Relaxed structures: Fm-3m LiF(100) on Fm-3m MgSe(100)

9 cells of LiF(100) on 5 of MgSe(100), with [01-1] along [01-3]; the film is strained by +2.4% and +2.4% in the plane and −1.3% along its normal. The learned potential PET-MAD placed the film on the substrate, for up to three pairs of terminations. DFT then relaxed up to 6 Å on each side of the interface, with the rest of the substrate held and the rest of the film rigid, and the same atoms of each slab alone.

The interface (81 F, 81 Li, 35 Mg and 35 Se atoms), relaxed in r2SCAN+rVV10:
232
Lattice="3.8544 7.7089 0 -7.7089 3.8544 0 0 0 48" pbc="T T F"
Se -1.921 1.92 6.526
Se -5.775 5.774 6.526
Se -1.921 5.774 6.526
Se 1.933 5.774 6.526
Se -1.921 9.629 6.526
Mg -3.849 3.851 6.739
Mg 0.005 3.851 6.739
Mg -3.849 7.705 6.739
Mg 0.005 7.705 6.739
Mg -3.849 11.56 6.739
Mg -1.926 1.928 9.263
Mg -5.781 5.783 9.263
Mg -1.926 5.783 9.263
Mg 1.928 5.783 9.263
Mg -1.926 9.637 9.263
Se -3.856 3.852 9.369
Se -0.002 3.852 9.369
Se -3.856 7.706 9.369
Se -0.002 7.706 9.369
Se 3.853 7.706 9.369
Mg 0 0 12.057
Se -1.927 1.927 12.057
Mg -3.854 3.854 12.057
Mg 0 3.854 12.057
Se -5.782 5.782 12.057
Se -1.927 5.782 12.057
Se 1.927 5.782 12.057
Mg -3.854 7.709 12.057
Mg 0 7.709 12.057
Se -1.927 9.636 12.057
Se 0 0 14.783
Mg -1.927 1.927 14.783
Se -3.854 3.854 14.783
Se 0 3.854 14.783
Mg -5.782 5.782 14.783
Mg -1.927 5.782 14.783
Mg 1.927 5.782 14.783
Se -3.854 7.709 14.783
Se 0 7.709 14.783
Mg -1.927 9.636 14.783
Mg 0 0 17.508
Se -1.927 1.927 17.508
Mg -3.854 3.854 17.508
Mg 0 3.854 17.508
Se -5.782 5.782 17.508
Se -1.927 5.782 17.508
Se 1.927 5.782 17.508
Mg -3.854 7.709 17.508
Mg 0 7.709 17.508
Se -1.927 9.636 17.508
Se -0.001 0.002 20.117
Mg -1.944 1.943 20.255
Se 0.002 3.849 20.26
Se -3.863 3.854 20.259
Mg -5.769 5.801 20.256
Mg -1.928 5.784 20.26
Mg 1.914 5.768 20.255
Se -3.857 7.719 20.259
Se 0.007 7.713 20.259
Mg -1.912 9.627 20.255
Mg -0.001 0.005 22.635
Se -1.93 5.786 22.935
Se -1.872 1.886 22.995
Mg -3.769 3.778 23.002
Mg 0.08 3.949 23.002
Se -5.829 5.729 22.995
Se 1.972 5.844 22.994
Mg -3.938 7.627 23.001
Mg -0.09 7.795 23
Se -1.986 9.686 22.994
F -3.535 3.624 25.127
F 0.237 4.19 25.126
F -4.091 7.394 25.121
F -0.33 7.954 25.122
Li 1.436 8.676 25.549
Li -4.812 9.169 25.546
Li 0.948 2.42 25.555
Li -5.312 2.917 25.551
Li -1.572 3.864 25.613
Li -3.844 5.438 25.604
Li -0.005 6.147 25.611
Li -2.28 7.704 25.602
F -0.772 1.814 25.923
F -5.926 4.628 25.921
F -1.93 5.791 25.941
F 2.051 6.963 25.919
F -3.105 9.788 25.919
Li -0.011 0.016 26.019
F -5.06 2.595 27.721
F 1.267 2.673 27.721
F -1.369 3.835 27.728
F -3.896 5.231 27.724
F 0.027 6.361 27.725
F -2.499 7.757 27.723
F -5.136 8.919 27.72
F 1.186 8.998 27.722
Li -0.728 1.941 27.764
Li -3.261 3.233 27.809
Li 0.626 4.471 27.812
Li -5.79 4.585 27.761
Li -1.936 5.795 27.758
Li 1.918 7.008 27.761
Li -4.499 7.119 27.809
Li -0.613 8.359 27.811
Li -3.148 9.648 27.758
F -0.011 0.016 27.882
Li -0.011 0.014 29.744
F -0.674 1.954 29.73
Li -5.147 2.6 29.72
Li 1.26 2.588 29.72
F -3.231 3.24 29.733
Li -1.316 3.864 29.725
F -5.779 4.535 29.729
F 0.623 4.502 29.733
Li -3.869 5.174 29.724
Li 2.574 5.15 29.72
F -1.936 5.797 29.721
Li -0.004 6.418 29.725
F -4.493 7.092 29.733
F 1.907 7.059 29.73
Li -2.56 7.729 29.724
F -0.641 8.355 29.733
Li 1.27 8.994 29.72
F -3.198 9.64 29.728
F -0.009 0.016 31.69
F -2.579 1.301 31.69
Li -0.652 1.943 31.69
F -5.149 2.585 31.69
F 1.275 2.586 31.69
Li -3.221 3.228 31.69
F -1.294 3.87 31.69
Li -5.791 4.513 31.69
Li 0.633 4.513 31.69
F -3.864 5.155 31.69
F 2.56 5.155 31.69
Li -1.937 5.798 31.69
F -0.009 6.44 31.69
Li -4.506 7.082 31.69
Li 1.918 7.082 31.69
F -2.579 7.725 31.69
Li -0.652 8.367 31.69
Li -3.222 9.652 31.69
Li -0.009 0.016 33.647
Li -2.579 1.301 33.647
F -0.652 1.943 33.647
Li -5.149 2.585 33.647
Li 1.275 2.586 33.647
F -3.221 3.228 33.647
Li -1.294 3.87 33.647
F -5.791 4.513 33.647
F 0.633 4.513 33.647
Li -3.864 5.155 33.647
Li 2.56 5.155 33.647
F -1.937 5.798 33.647
Li -0.009 6.44 33.647
F -4.506 7.082 33.647
F 1.918 7.082 33.647
Li -2.579 7.725 33.647
F -0.652 8.367 33.647
F -3.222 9.652 33.647
F -0.009 0.016 35.605
F -2.579 1.301 35.605
Li -0.652 1.943 35.605
F -5.149 2.585 35.605
F 1.275 2.586 35.605
Li -3.221 3.228 35.605
F -1.294 3.87 35.605
Li -5.791 4.513 35.605
Li 0.633 4.513 35.605
F -3.864 5.155 35.605
F 2.56 5.155 35.605
Li -1.937 5.798 35.605
F -0.009 6.44 35.605
Li -4.506 7.082 35.605
Li 1.918 7.082 35.605
F -2.579 7.725 35.605
Li -0.652 8.367 35.605
Li -3.222 9.652 35.605
Li -0.009 0.016 37.562
Li -2.579 1.301 37.562
F -0.652 1.943 37.562
Li -5.149 2.585 37.562
Li 1.275 2.586 37.562
F -3.221 3.228 37.562
Li -1.294 3.87 37.562
F -5.791 4.513 37.562
F 0.633 4.513 37.562
Li -3.864 5.155 37.562
Li 2.56 5.155 37.562
F -1.937 5.798 37.562
Li -0.009 6.44 37.562
F -4.506 7.082 37.562
F 1.918 7.082 37.562
Li -2.579 7.725 37.562
F -0.652 8.367 37.562
F -3.222 9.652 37.562
F -0.008 0.015 39.523
F -2.578 1.3 39.523
Li -0.646 1.946 39.536
F -5.147 2.585 39.523
F 1.277 2.585 39.523
Li -3.215 3.231 39.536
F -1.293 3.87 39.523
Li -5.785 4.516 39.536
Li 0.639 4.516 39.536
F -3.862 5.155 39.523
F 2.562 5.155 39.523
Li -1.93 5.801 39.536
F -0.008 6.44 39.523
Li -4.5 7.085 39.536
Li 1.924 7.086 39.536
F -2.578 7.724 39.523
Li -0.646 8.37 39.536
Li -3.215 9.655 39.536
Li -0.008 0.016 41.445
Li -2.577 1.301 41.445
Li -5.147 2.586 41.445
Li 1.277 2.586 41.445
Li -1.292 3.871 41.445
Li -3.862 5.155 41.445
Li 2.562 5.155 41.445
Li -0.008 6.44 41.445
Li -2.577 7.725 41.445
F -0.648 1.944 41.523
F -3.218 3.229 41.523
F -5.787 4.514 41.523
F 0.637 4.514 41.523
F -1.933 5.798 41.523
F -4.503 7.083 41.523
F 1.922 7.083 41.523
F -0.648 8.368 41.523
F -3.218 9.653 41.523

The strained slab of Fm-3m LiF(100) alone (81 F and 81 Li atoms), relaxed in r2SCAN+rVV10:
162
Lattice="3.8544 7.7089 0 -7.7089 3.8544 0 0 0 28.8" pbc="T T F"
F -0.65 1.946 6.539
F -3.221 3.231 6.539
F -5.79 4.514 6.539
F 0.632 4.516 6.539
F -1.937 5.801 6.539
F -4.507 7.085 6.539
F 1.916 7.087 6.539
F -0.653 8.371 6.539
F -3.225 9.655 6.539
Li -0.012 0.017 6.598
Li -2.581 1.3 6.599
Li -5.147 2.593 6.598
Li 1.272 2.589 6.598
Li -1.296 3.873 6.598
Li -3.865 5.159 6.598
Li 2.559 5.157 6.598
Li -0.013 6.441 6.598
Li -2.581 7.73 6.598
F -0.01 0.019 8.524
F -2.58 1.304 8.524
Li -0.653 1.944 8.511
F -5.149 2.589 8.524
F 1.275 2.588 8.524
Li -3.222 3.23 8.512
F -1.294 3.874 8.524
Li -5.793 4.513 8.511
Li 0.63 4.515 8.512
F -3.864 5.159 8.524
F 2.559 5.159 8.524
Li -1.939 5.8 8.511
F -0.011 6.443 8.524
Li -4.51 7.084 8.512
Li 1.913 7.085 8.512
F -2.58 7.729 8.524
Li -0.656 8.37 8.511
Li -3.226 9.654 8.511
Li -0.013 0.019 10.484
Li -2.583 1.304 10.483
F -0.653 1.947 10.483
Li -5.152 2.589 10.483
Li 1.273 2.589 10.483
F -3.222 3.232 10.482
Li -1.297 3.872 10.484
F -5.792 4.516 10.483
F 0.632 4.516 10.482
Li -3.867 5.158 10.483
Li 2.556 5.159 10.483
F -1.938 5.802 10.483
Li -0.014 6.444 10.483
F -4.508 7.086 10.482
F 1.916 7.086 10.483
Li -2.583 7.728 10.483
F -0.653 8.371 10.482
F -3.223 9.656 10.482
F -0.012 0.02 12.444
F -2.582 1.305 12.444
Li -0.654 1.947 12.444
F -5.151 2.59 12.444
F 1.273 2.59 12.444
Li -3.224 3.232 12.444
F -1.297 3.875 12.444
Li -5.794 4.517 12.444
Li 0.63 4.517 12.444
F -3.867 5.159 12.444
F 2.558 5.159 12.444
Li -1.939 5.802 12.444
F -0.012 6.444 12.444
Li -4.509 7.087 12.444
Li 1.915 7.087 12.444
F -2.582 7.729 12.444
Li -0.655 8.371 12.444
Li -3.224 9.656 12.444
Li -0.012 0.02 14.402
Li -2.582 1.305 14.402
F -0.654 1.947 14.402
Li -5.151 2.59 14.402
Li 1.273 2.59 14.402
F -3.224 3.232 14.402
Li -1.297 3.875 14.402
F -5.794 4.517 14.402
F 0.63 4.517 14.402
Li -3.867 5.159 14.402
Li 2.558 5.159 14.402
F -1.939 5.802 14.402
Li -0.012 6.444 14.402
F -4.509 7.087 14.402
F 1.915 7.087 14.402
Li -2.582 7.729 14.402
F -0.655 8.371 14.402
F -3.224 9.656 14.402
F -0.012 0.02 16.359
F -2.582 1.305 16.359
Li -0.654 1.947 16.359
F -5.151 2.59 16.359
F 1.273 2.59 16.359
Li -3.224 3.232 16.359
F -1.297 3.875 16.359
Li -5.794 4.517 16.359
Li 0.63 4.517 16.359
F -3.867 5.159 16.359
F 2.558 5.159 16.359
Li -1.939 5.802 16.359
F -0.012 6.444 16.359
Li -4.509 7.087 16.359
Li 1.915 7.087 16.359
F -2.582 7.729 16.359
Li -0.655 8.371 16.359
Li -3.224 9.656 16.359
Li -0.012 0.02 18.317
Li -2.582 1.305 18.317
F -0.654 1.947 18.317
Li -5.151 2.59 18.317
Li 1.273 2.59 18.317
F -3.224 3.232 18.317
Li -1.297 3.875 18.317
F -5.794 4.517 18.317
F 0.63 4.517 18.317
Li -3.867 5.159 18.317
Li 2.558 5.159 18.317
F -1.939 5.802 18.317
Li -0.012 6.444 18.317
F -4.509 7.087 18.317
F 1.915 7.087 18.317
Li -2.582 7.729 18.317
F -0.655 8.371 18.317
F -3.224 9.656 18.317
F -0.011 0.02 20.277
F -2.58 1.304 20.277
Li -0.648 1.95 20.29
F -5.15 2.589 20.277
F 1.274 2.589 20.277
Li -3.218 3.235 20.29
F -1.295 3.874 20.277
Li -5.787 4.52 20.29
Li 0.637 4.52 20.29
F -3.865 5.159 20.277
F 2.559 5.159 20.277
Li -1.933 5.805 20.29
F -0.011 6.444 20.277
Li -4.503 7.09 20.29
Li 1.921 7.09 20.29
F -2.58 7.729 20.277
Li -0.648 8.375 20.29
Li -3.218 9.659 20.29
Li -0.01 0.02 22.199
Li -2.58 1.305 22.199
Li -5.15 2.59 22.199
Li 1.274 2.59 22.199
Li -1.295 3.875 22.199
Li -3.865 5.16 22.199
Li 2.559 5.16 22.199
Li -0.01 6.444 22.199
Li -2.58 7.729 22.199
F -0.651 1.948 22.278
F -3.22 3.233 22.278
F -5.79 4.518 22.278
F 0.634 4.518 22.278
F -1.936 5.803 22.278
F -4.505 7.087 22.278
F 1.919 7.087 22.278
F -0.651 8.372 22.278
F -3.22 9.657 22.278
